Relaxed point defects in InO (Pbca)

Each is one defect in a periodic cell, named by the atoms that it adds and removes. Nearby atoms may have rearranged, and its site needn't be the most stable one. Unless it was free, the lattice is the bulk crystal's, which may come from another functional.

O in place of one In atom (In31O33, charge -3), loosely relaxed in r2SCAN:
64
Lattice="0 9.6348 -5.9663 0 -9.6348 -5.9663 -10.872 0 -5.9663" pbc="T T T"
In -8.443 1.441 -15.394
O -10.731 1.817 -15.211
In -8.415 -1.24 -14.573
In -10.656 3.653 -14.33
O -8.569 3.184 -14.161
O -10.328 -2.031 -14.114
O -7.668 -1.797 -12.647
O -5.877 3.007 -12.496
In -7.916 -6.049 -12.44
In -5.671 -1.272 -12.298
In -7.88 3.516 -12.205
In -8.413 -3.459 -11.596
O -0.801 0.386 -11.603
In -10.679 1.321 -11.54
In -5.035 1.344 -11.533
In -8.346 6.13 -11.512
O -7.928 -7.822 -11.41
O -4.997 -2.9 -11.157
O -8.66 1.837 -11.224
O -10.283 6.809 -11.159
O -10.339 -2.796 -11.114
O -3.165 2.133 -11.09
In -1.729 1.086 -9.887
O -2.223 -2.902 -9.783
O -7.67 -2.888 -9.694
O -5.906 1.84 -9.675
O -7.609 6.737 -9.64
O -6.067 -7.863 -9.386
In -0.271 -3.55 -9.365
In -5.646 6.038 -9.352
In -5.701 -3.504 -9.254
In -7.895 1.312 -9.315
In -2.933 -1.19 -8.698
In -4.909 3.398 -8.668
In -8.42 -1.292 -8.559
In -10.671 3.496 -8.598
In -5.3 -6.173 -8.515
O -8.615 3.02 -8.374
O -2.955 2.775 -8.29
O -3.283 -6.749 -8.174
O -4.891 -1.865 -8.217
O -10.411 -1.821 -8.178
O -4.979 7.651 -8.18
O -2.265 7.398 -6.892
O -7.596 -1.98 -6.759
O -2.238 -1.842 -6.788
O -5.826 3.119 -6.767
O -0.356 -6.232 -6.652
In -2.358 -6.053 -6.398
In -0.276 -1.289 -6.368
In -5.665 -1.19 -6.354
O -0.478 3.09 -6.443
In -2.604 3.361 -6.331
In -0.425 8.225 -6.32
In -3.022 -3.48 -5.735
In -3.082 5.97 -5.593
In -5.67 1.443 -5.457
O -4.938 -2.803 -5.219
O -3.476 1.865 -5.171
O -2.225 -2.851 -3.871
O -0.584 1.831 -3.676
In -2.613 1.28 -3.357
In -0.304 -3.45 -3.332
In -3.038 -1.348 -2.666
